Relaxed crystal structures

LiMnO2 (I-42d), relaxed in r2SCAN:
{"group": "I-42d", "cell": {"a": 5.006, "c": 6.366}, "sites": [["Li", "4a", 0, 0, 0], ["Mn", "4b", 0, 0, 0.5], ["O", "8d", 0.2681, 0.25, 0.125]]}
